Relaxed crystal structures

MoO3 (P63/mcm), no spin, relaxed in r2SCAN+U:
{"group": "P6_3/mcm", "cell": {"a": 7.53, "c": 7.412}, "sites": [["Mo", "6g", 0.4528, 0, 0.25], ["O", "12j", 0.42, 0.2128, 0.25], ["O", "6f", 0.5, 0, 0]]}

Mo4O11F (Pc), relaxed in r2SCAN+U:
{"group": "Pc", "cell": {"a": 7.262, "b": 7.574, "c": 10.831, "beta": 133.49}, "sites": [["Mo", "2a", 0.041, 0.7647, 0.291], ["Mo", "2a", 0.963, 0.7125, 0.7142], ["Mo", "2a", 0.4488, 0.2768, 0.7034], ["Mo", "2a", 0.5424, 0.2265, 0.2944], ["F", "2a", -0.0915, 0.9867, 0.7148], ["O", "2a", 1.0642, 0.5115, 0.2773], ["O", "2a", 0.2177, 0.7919, 0.2177], ["O", "2a", 0.7766, 0.7132, 0.7826], ["O", "2a", 0.2051, 0.7827, 0.7152], ["O", "2a", 0.7715, 0.7217, 0.2839], ["O", "2a", 0.2721, 0.2286, 0.4915], ["O", "2a", 0.7138, 0.2702, 0.5057], ["O", "2a", 0.2842, 0.1999, 0.0028], ["O", "2a", 0.7051, 0.3031, 1.0002], ["O", "2a", 0.4159, 0.4913, 0.2057], ["O", "2a", 0.5622, 0.0024, 0.7895]]}

VMo3O11F (P1), relaxed in r2SCAN+U:
{"group": "P1", "cell": {"a": 7.334, "b": 7.413, "c": 10.497, "alpha": 89.84, "beta": 133.07, "gamma": 90.02}, "sites": [["V", "1a", 0.041, 0.038, 0.294], ["V", "1a", 0.4648, 0.9738, 0.2191], ["Mo", "1a", 0.9707, 0.5393, 0.2127], ["Mo", "1a", 0.969, 0.9913, 0.7107], ["Mo", "1a", 0.0184, 0.4908, 0.7953], ["Mo", "1a", 0.4384, 0.5402, 0.7162], ["Mo", "1a", 0.5522, 0.041, 0.7929], ["Mo", "1a", 0.5476, 0.4741, 0.2886], ["F", "1a", 0.2071, 0.0507, 0.2107], ["F", "1a", 0.7892, 0.9695, 0.294], ["O", "1a", 0.0038, 0.2529, 0.7976], ["O", "1a", 0.9899, 0.7535, 0.7119], ["O", "1a", 0.9818, 0.7735, 0.2067], ["O", "1a", 0.0168, 0.258, 0.2972], ["O", "1a", 0.7915, 0.5418, 0.2963], ["O", "1a", 0.7879, 0.9713, 0.7938], ["O", "1a", 0.1996, 0.4709, 0.7093], ["O", "1a", 0.2123, 0.0504, 0.7165], ["O", "1a", 0.7845, 0.5517, 0.7958], ["O", "1a", 0.2111, 0.4788, 0.2148], ["O", "1a", 0.2804, 0.5581, 0.4975], ["O", "1a", 0.7169, 0.0586, 0.0109], ["O", "1a", 0.7082, 0.4652, 0.5084], ["O", "1a", 0.2925, 0.9645, 0.0109], ["O", "1a", 0.2914, 0.5362, 0.0081], ["O", "1a", 0.7043, 0.0374, 0.4982], ["O", "1a", 0.7026, 0.4847, 1.0005], ["O", "1a", 0.2777, 0.9843, 0.4953], ["O", "1a", 0.4868, 0.7629, 0.2787], ["O", "1a", 0.5197, 0.2477, 0.2329], ["O", "1a", 0.5176, 0.2685, 0.7274], ["O", "1a", 0.471, 0.769, 0.7768]]}

VMoO5F (Pc), relaxed in r2SCAN+U:
{"group": "Pc", "cell": {"a": 7.279, "b": 7.338, "c": 10.441, "beta": 132.92}, "sites": [["V", "2a", 0.041, 0.7768, 0.292], ["V", "2a", 0.4627, 0.2871, 0.7147], ["Mo", "2a", 0.9446, 0.7193, 0.7102], ["Mo", "2a", 0.5219, 0.2097, 0.2865], ["F", "2a", 0.2039, 0.7947, 0.2053], ["F", "2a", 0.7913, 0.7031, 0.2941], ["O", "2a", 0.0128, 1.0009, 0.7954], ["O", "2a", 0.9844, 0.5142, 0.2031], ["O", "2a", 0.7824, 0.7123, 0.7884], ["O", "2a", 0.2134, 0.7877, 0.7184], ["O", "2a", 0.2904, 0.2997, 0.5062], ["O", "2a", 0.7105, 0.201, 0.5087], ["O", "2a", 0.2798, 0.2744, 0.9941], ["O", "2a", 0.6975, 0.2252, 0.9953], ["O", "2a", 0.4809, 0.4999, 0.2745], ["O", "2a", 0.5223, 0.015, 0.7296]]}

VMoO5F (P21), relaxed in r2SCAN:
{"group": "P2_1", "cell": {"a": 7.364, "b": 7.455, "c": 10.374, "beta": 133.96}, "sites": [["V", "2a", 0.0357, 0.034, 0.0367], ["V", "2a", 0.4708, 0.9574, 0.9733], ["Mo", "2a", 0.9405, 0.9717, 0.4654], ["Mo", "2a", 0.5062, 0.035, 0.5303], ["F", "2a", 0.2052, 0.0375, 0.9568], ["F", "2a", 0.7895, 0.9605, 0.0423], ["O", "2a", 0.0214, 0.2479, 0.0504], ["O", "2a", 0.4846, 0.7495, 0.0244], ["O", "2a", 0.7795, 0.955, 0.5363], ["O", "2a", 0.212, 0.0435, 0.4679], ["O", "2a", 0.9895, 0.7445, 0.453], ["O", "2a", 0.5225, 0.2546, 0.4761], ["O", "2a", 0.7163, 0.0412, 0.7614], ["O", "2a", 0.288, 0.9568, 0.7566], ["O", "2a", 0.6952, 0.0295, 0.2423], ["O", "2a", 0.2756, 0.9697, 0.2434]]}

VMo3O11F (Pc), relaxed in r2SCAN:
{"group": "Pc", "cell": {"a": 7.387, "b": 7.412, "c": 10.725, "beta": 134.96}, "sites": [["V", "2a", 0.043, 0.7564, 0.294], ["Mo", "2a", 1.0159, 0.7197, 0.7216], ["Mo", "2a", 0.4582, 0.2619, 0.7117], ["Mo", "2a", 0.5865, 0.2346, 0.2929], ["F", "2a", 0.9429, 0.9997, 0.7161], ["O", "2a", 0.1013, 0.5095, 0.2815], ["O", "2a", 0.2275, 0.7911, 0.2101], ["O", "2a", 0.8211, 0.7129, 0.7922], ["O", "2a", 0.2352, 0.7866, 0.7121], ["O", "2a", 0.8247, 0.7206, 0.2962], ["O", "2a", 0.3039, 0.2123, 0.4958], ["O", "2a", 0.7415, 0.2836, 0.5052], ["O", "2a", 0.3076, 0.2089, 0.9995], ["O", "2a", 0.7333, 0.2922, -0.0001], ["O", "2a", 0.451, 0.4984, 0.209], ["O", "2a", 0.6012, 0.0044, 0.7958]]}

VMoO5F (Pc), relaxed in r2SCAN:
{"group": "Pc", "cell": {"a": 7.281, "b": 7.344, "c": 10.452, "beta": 132.92}, "sites": [["V", "2a", 0.041, 0.7773, 0.292], ["V", "2a", 0.4625, 0.2873, 0.7145], ["Mo", "2a", 0.9438, 0.7188, 0.7102], ["Mo", "2a", 0.5209, 0.2094, 0.2864], ["F", "2a", 0.2045, 0.7943, 0.2059], ["F", "2a", 0.7906, 0.7036, 0.2933], ["O", "2a", 0.0121, 0.0008, 0.7945], ["O", "2a", 0.9851, 0.5142, 0.2039], ["O", "2a", 0.7817, 0.7123, 0.7877], ["O", "2a", 0.2139, 0.7876, 0.719], ["O", "2a", 0.2898, 0.2989, 0.5062], ["O", "2a", 0.7108, 0.2018, 0.5084], ["O", "2a", 0.2791, 0.2731, 0.994], ["O", "2a", 0.6979, 0.2264, 0.9953], ["O", "2a", 0.4805, 0.4998, 0.2733], ["O", "2a", 0.5226, 0.015, 0.7305]]}

VMoO5F (P21), relaxed in r2SCAN+U:
{"group": "P2_1", "cell": {"a": 7.368, "b": 7.443, "c": 10.371, "beta": 133.97}, "sites": [["V", "2a", 0.0355, 0.034, 0.0366], ["V", "2a", 0.4709, 0.9582, 0.9735], ["Mo", "2a", 0.9405, 0.9732, 0.4656], ["Mo", "2a", 0.506, 0.0345, 0.5303], ["F", "2a", 0.2048, 0.0383, 0.9565], ["F", "2a", 0.7898, 0.9606, 0.0428], ["O", "2a", 0.0215, 0.2484, 0.0508], ["O", "2a", 0.485, 0.75, 0.0254], ["O", "2a", 0.7797, 0.9556, 0.5365], ["O", "2a", 0.2117, 0.044, 0.4676], ["O", "2a", 0.9892, 0.7452, 0.4527], ["O", "2a", 0.522, 0.2548, 0.4754], ["O", "2a", 0.716, 0.0417, 0.7616], ["O", "2a", 0.2881, 0.9569, 0.7566], ["O", "2a", 0.6949, 0.0311, 0.2422], ["O", "2a", 0.2757, 0.9692, 0.2434]]}

VMoO5F (P-1), relaxed in r2SCAN+U:
{"group": "P-1", "cell": {"a": 7.362, "b": 7.305, "c": 10.515, "alpha": 90, "beta": 133.88, "gamma": 90.04}, "sites": [["V", "2i", 0.0421, 0.0227, 0.294], ["V", "2i", 0.5279, 0.4629, 0.2856], ["Mo", "2i", 0.4952, 0.9643, 0.2235], ["Mo", "2i", 0.977, 0.5166, 0.2104], ["F", "2i", 0.2113, 0.0414, 0.2125], ["F", "2i", 0.7911, 0.5392, 0.2933], ["O", "2i", 0.7939, 0.9572, 0.288], ["O", "2i", 0.2142, 0.4569, 0.2104], ["O", "2i", 0.0174, 0.2493, 0.2991], ["O", "2i", 0.9905, 0.7547, 0.2074], ["O", "2i", 0.4853, 0.7415, 0.2788], ["O", "2i", 0.5192, 0.2475, 0.2276], ["O", "2i", 0.2906, 0.9696, 0.4981], ["O", "2i", 0.2835, 0.9557, 0.9979], ["O", "2i", 0.7038, 0.4667, 0.9977], ["O", "2i", 0.7119, 0.4534, 0.498]]}

VMoO5F (P31m), relaxed in r2SCAN+U:
{"group": "P31m", "cell": {"a": 7.302, "c": 7.634}, "sites": [["V", "3c", 0.456, 0, 0.255], ["Mo", "3c", 0.5393, 0, 0.7353], ["F", "3c", 0.5094, 0, 0.0128], ["O", "3c", 0.5114, 0, 0.5092], ["O", "6d", 0.4212, 0.2042, 0.2596], ["O", "6d", 0.5767, 0.781, 0.7672]]}
